Relaxed structures from a DFT study of the ligand transfer F* + Hacac → acac* + HF, which hands acac to a top Ga atom (originally bonded to 3 F and 2 O) on fluorinated β-Ga2O3(010), with 11.6 F per nm²

They can include metastable forms and reference structures, such as a clean host or a free molecule. Learned potentials proposed many of the starting structures, and made any amorphous part.

A slab (C5F32Ga48H8O58), relaxed in r2SCAN+rVV10 with the first 48 atoms held:
151
Lattice="11.595 0 0 -2.9132 11.8541 0 0 0 27.5" pbc="T T F"
F 0.421 1.846 6.002
F 6.207 1.847 6.006
F 2.45 10.017 6.001
F 8.243 10.016 6
F 1.438 5.93 6.186
F 7.235 5.929 6.186
F 4.337 5.929 6.371
F 10.134 5.93 6.371
Ga 0.072 5.023 7.224
Ga 5.868 5.022 7.224
Ga 2.802 6.839 7.224
Ga 8.6 6.838 7.224
F 1.545 0.019 7.572
F 7.342 0.02 7.572
Ga 1.18 1.976 7.566
Ga 6.975 1.976 7.567
O 1.456 3.825 7.609
F 4.438 3.794 7.647
O 7.253 3.825 7.608
F 10.237 3.793 7.646
O 1.418 8.035 7.608
O 7.216 8.034 7.609
F -1.565 8.067 7.646
F 4.232 8.066 7.645
Ga 1.692 9.885 7.566
Ga 7.489 9.884 7.566
F 1.327 11.842 7.574
F 7.126 11.844 7.573
O 0.003 5.939 8.832
O 2.871 5.923 8.832
O 5.801 5.938 8.832
O 8.669 5.922 8.832
O 2.711 2.022 8.922
O 8.508 2.022 8.923
Ga 2.882 4.02 8.894
Ga 8.68 4.019 8.893
Ga -0.009 7.841 8.893
Ga 5.79 7.84 8.894
O 0.161 9.838 8.921
O 5.959 9.839 8.92
Ga 4.268 1.071 9.055
Ga 10.066 1.071 9.054
O 0.104 1.823 9.086
O 5.9 1.823 9.087
O 2.77 10.037 9.085
O 8.567 10.038 9.085
Ga -1.396 10.79 9.053
Ga 4.402 10.79 9.053
Ga 5.765 4.843 10.318
Ga -0.035 4.854 10.327
Ga 2.905 7.019 10.312
Ga 8.713 7.01 10.323
O 4.155 3.973 10.381
O 9.955 3.974 10.38
O -1.282 7.898 10.377
O 4.514 7.894 10.375
Ga 7.138 1.853 10.549
O 7.338 3.846 10.466
O 1.54 3.853 10.471
O 1.336 8.024 10.47
O 7.134 8.003 10.466
O 4.261 0.077 10.613
O 10.068 0.055 10.584
Ga 1.348 1.862 10.56
Ga 1.526 10.019 10.568
Ga 7.331 9.997 10.558
O -1.395 11.804 10.583
O 4.419 11.795 10.581
Ga 2.981 4.086 11.896
Ga 8.779 4.077 11.9
O 0.053 5.884 11.864
O 5.848 5.854 11.868
O 2.811 6.003 11.855
O 8.6 5.988 11.861
Ga -0.109 7.803 11.899
Ga 5.695 7.769 11.886
O 2.795 2.09 11.997
O 8.602 2.081 11.97
O 0.082 9.794 11.994
O 5.893 9.761 11.978
Ga 10.171 1.075 12.122
O 5.973 1.949 12.056
O 0.172 1.969 12.076
O 2.69 9.926 12.089
O 8.507 9.886 12.073
Ga -1.492 10.782 12.122
Ga 4.319 10.76 12.113
Ga 4.367 1.072 12.194
O 4.175 4.126 13.421
O 9.98 4.143 13.407
Ga 5.832 4.82 13.388
Ga 0.013 4.889 13.406
Ga 8.617 6.968 13.409
Ga 2.812 7.057 13.359
O -1.355 7.735 13.38
O 4.469 7.755 13.37
Ga 7.28 1.882 13.512
O 1.571 3.94 13.511
O 7.409 3.905 13.505
O 7.069 7.932 13.533
O 1.242 7.975 13.511
O 1.46 0.011 13.613
Ga 1.449 1.913 13.551
Ga 7.239 9.94 13.551
Ga 1.437 9.991 13.6
O 4.4 11.84 13.592
O 7.238 11.842 13.612
O 4.329 0.04 13.744
F 5.736 2.107 14.661
O 8.673 2.094 14.835
F -0.108 2.152 14.807
F 2.789 6.009 14.847
F 3.008 9.662 14.765
O 5.827 9.731 14.847
F 8.785 9.718 14.81
O 2.826 2.147 14.853
Ga 8.868 3.947 14.924
Ga 2.991 4.013 14.876
F 5.854 5.902 14.871
F 8.536 5.917 14.918
F 0.103 5.961 14.895
Ga -0.271 7.911 14.887
Ga 5.57 7.881 14.871
O 0.003 9.752 14.868
Ga 10.08 0.916 15.212
Ga 4.469 10.931 15.207
Ga -1.383 10.955 15.22
Ga 4.233 1.012 15.386
F 0.022 0.013 16.083
F 3.091 11.749 16.105
F 5.894 11.84 16.267
F -0.092 11.852 16.311
H 6.217 2.864 16.401
F 9.723 4.101 16.453
F -1.022 7.761 16.463
O 6.773 3.663 16.595
F 3.221 4.273 16.595
F 5.103 7.695 16.551
O 4.874 1.973 16.932
H 6.653 6.23 17.593
C 6.386 4.166 17.757
H 8.153 5.328 17.863
H 2.472 2.17 18.03
C 4.535 2.568 18.014
C 7.101 5.395 18.146
C 5.353 3.61 18.489
C 3.312 2.127 18.726
H 3.429 1.083 19.027
H 6.992 5.598 19.208
H 5.078 4.098 19.412
H 3.101 2.743 19.596

A slab (C5F31Ga48H7O58), relaxed in r2SCAN+rVV10 with the first 48 atoms held:
149
Lattice="11.595 0 0 -2.9132 11.8541 0 0 0 27.5" pbc="T T F"
F 0.421 1.846 6.002
F 6.207 1.847 6.006
F 2.45 10.017 6.001
F 8.243 10.016 6
F 1.438 5.93 6.186
F 7.235 5.929 6.186
F 4.337 5.929 6.371
F 10.134 5.93 6.371
Ga 0.072 5.023 7.224
Ga 5.868 5.022 7.224
Ga 2.802 6.839 7.224
Ga 8.6 6.838 7.224
F 1.545 0.019 7.572
F 7.342 0.02 7.572
Ga 1.18 1.976 7.566
Ga 6.975 1.976 7.567
O 1.456 3.825 7.609
F 4.438 3.794 7.647
O 7.253 3.825 7.608
F 10.237 3.793 7.646
O 1.418 8.035 7.608
O 7.216 8.034 7.609
F -1.565 8.067 7.646
F 4.232 8.066 7.645
Ga 1.692 9.885 7.566
Ga 7.489 9.884 7.566
F 1.327 11.842 7.574
F 7.126 11.844 7.573
O 0.003 5.939 8.832
O 2.871 5.923 8.832
O 5.801 5.938 8.832
O 8.669 5.922 8.832
O 2.711 2.022 8.922
O 8.508 2.022 8.923
Ga 2.882 4.02 8.894
Ga 8.68 4.019 8.893
Ga -0.009 7.841 8.893
Ga 5.79 7.84 8.894
O 0.161 9.838 8.921
O 5.959 9.839 8.92
Ga 4.268 1.071 9.055
Ga 10.066 1.071 9.054
O 0.104 1.823 9.086
O 5.9 1.823 9.087
O 2.77 10.037 9.085
O 8.567 10.038 9.085
Ga -1.396 10.79 9.053
Ga 4.402 10.79 9.053
Ga -0.033 4.846 10.316
Ga 5.762 4.851 10.326
Ga 2.908 7.013 10.318
Ga 8.714 7.014 10.32
O 4.156 3.974 10.386
O 9.954 3.974 10.374
O -1.282 7.906 10.377
O 4.516 7.888 10.376
O 7.334 3.85 10.467
O 1.541 3.852 10.466
O 1.343 8.024 10.472
O 7.132 8.001 10.467
O 4.266 0.076 10.611
O 10.064 0.054 10.583
Ga 1.352 1.86 10.552
Ga 7.131 1.854 10.561
Ga 1.534 10.018 10.569
Ga 7.329 9.997 10.559
O -1.394 11.8 10.582
O 4.413 11.796 10.586
O 0.063 5.895 11.839
Ga 2.987 4.077 11.908
Ga 8.771 4.081 11.885
O 5.846 5.85 11.885
O 2.822 5.993 11.861
O 8.605 5.995 11.861
Ga -0.103 7.806 11.896
Ga 5.697 7.77 11.888
O 2.794 2.085 11.973
O 8.591 2.086 11.975
O 0.09 9.787 11.992
O 5.892 9.766 11.981
Ga 10.157 1.077 12.12
O 0.163 1.965 12.06
O 5.968 1.961 12.075
O 2.694 9.932 12.096
O 8.506 9.871 12.073
Ga -1.493 10.766 12.112
Ga 4.321 10.771 12.127
Ga 4.364 1.074 12.19
O 10.015 4.129 13.36
Ga 5.832 4.826 13.417
Ga 0.038 4.896 13.369
Ga 2.831 7.032 13.373
Ga 8.623 6.987 13.404
O -1.331 7.721 13.394
O 4.469 7.77 13.361
Ga 1.431 1.897 13.52
Ga 7.262 1.899 13.546
O 1.582 3.937 13.475
O 7.421 3.921 13.52
O 4.182 4.108 13.462
O 7.068 7.938 13.541
O 1.269 7.961 13.526
O 7.305 -0.001 13.61
Ga 7.233 9.94 13.556
Ga 1.443 9.998 13.601
O 7.232 11.842 13.608
O -1.468 11.852 13.592
O 4.348 0.049 13.739
F 5.769 2.156 14.746
O 2.813 2.112 14.787
O 8.691 2.107 14.831
F -0.109 2.16 14.798
F 2.892 5.963 14.85
O 0.002 9.748 14.842
F 3.003 9.694 14.791
F 8.789 9.711 14.818
Ga 2.954 3.955 14.894
Ga 8.941 3.951 14.871
F 0.133 5.925 14.88
F 5.887 5.921 14.895
F 8.595 5.916 14.899
Ga -0.222 7.899 14.887
Ga 5.542 7.896 14.88
O 5.823 9.742 14.859
Ga 10.077 0.91 15.212
Ga 4.452 10.948 15.229
Ga -1.382 10.955 15.202
Ga 4.28 1.04 15.371
F -0.004 0.016 16.071
F 3.056 11.802 16.126
F 8.777 0.001 16.271
F -0.12 11.839 16.28
F 9.675 4.088 16.462
F -0.8 7.718 16.528
F 4.855 7.733 16.481
O 2.488 4.319 16.625
O 4.378 2.146 16.901
H 0.052 4.312 17.65
C 2.107 3.817 17.746
C 3.775 1.966 18.023
C 0.904 4.488 18.316
H 1.06 5.568 18.319
C 2.724 2.777 18.446
H 1.152 11.753 18.385
C 4.262 0.85 18.886
H 5.346 0.932 18.989
H 0.661 4.138 19.316
H 2.3 2.55 19.414
H 3.791 0.843 19.866
